Relaxed structures: I4/mmm Sr2TiO4(001) on P63/mmc MoSe2(0001)

3 cells of Sr2TiO4(001) on 5 of MoSe2(0001), with [1-10] along [1-100]; the film is strained by +4.5% and +0.5% in the plane and −1.3% along its normal. The learned potential PET-MAD placed the film on the substrate, for up to three pairs of terminations. DFT then relaxed up to 6 Å on each side of the interface, with the rest of the substrate held and the rest of the film rigid, and the same atoms of each slab alone.

The strained slab of I4/mmm Sr2TiO4(001) alone (36 O, 18 Sr and 9 Ti atoms), relaxed in r2SCAN+rVV10:
63
Lattice="0 5.733 0 -8.2749 -2.8665 0 0 0 30.24" pbc="T T F"
O -7.599 -2.509 6.994
O -4.835 0.361 6.995
O -2.082 3.227 6.996
Sr -7.6 0.571 7.18
Sr -2.083 0.57 7.18
Sr -4.837 3.436 7.18
Ti -7.598 -2.332 8.904
O -6.235 -0.993 8.912
O -3.446 -0.994 8.917
Ti -4.839 0.534 8.905
O -6.204 1.873 8.914
O -3.476 1.873 8.917
O -0.687 1.873 8.915
Ti -2.081 3.401 8.907
O -0.718 4.74 8.916
Sr -7.597 0.511 10.722
Sr -2.08 0.512 10.722
Sr -4.841 3.378 10.722
O -7.596 -2.475 10.884
O -4.841 0.388 10.884
O -2.08 3.255 10.885
O -7.597 0.457 13.155
O -2.081 0.457 13.155
O -4.839 3.324 13.155
Sr -7.597 -2.406 13.332
Sr -4.839 0.461 13.332
Sr -2.08 3.327 13.332
O -6.218 -0.975 15.12
O -3.46 -0.975 15.121
Ti -7.597 0.459 15.12
Ti -2.08 0.459 15.12
O -6.218 1.892 15.121
O -3.46 1.892 15.12
O -0.702 1.891 15.121
Ti -4.838 3.326 15.12
O -0.702 4.758 15.12
Sr -7.597 -2.407 16.908
Sr -4.838 0.46 16.908
Sr -2.08 3.326 16.908
O -7.597 0.46 17.085
O -2.081 0.46 17.085
O -4.839 3.326 17.085
O -7.599 -2.482 19.361
O -4.841 0.384 19.361
O -2.083 3.251 19.361
Sr -7.597 0.52 19.527
Sr -2.08 0.52 19.527
Sr -4.838 3.387 19.527
Ti -7.597 -2.322 21.343
O -6.235 -0.998 21.331
O -3.445 -0.996 21.331
Ti -4.839 0.545 21.343
O -6.203 1.87 21.331
O -3.476 1.869 21.331
O -0.687 1.87 21.331
Ti -2.081 3.411 21.343
O -0.718 4.735 21.331
Sr -7.592 0.585 23.076
Sr -2.076 0.585 23.076
Sr -4.834 3.451 23.076
O -7.6 -2.517 23.252
O -4.842 0.35 23.252
O -2.084 3.216 23.252
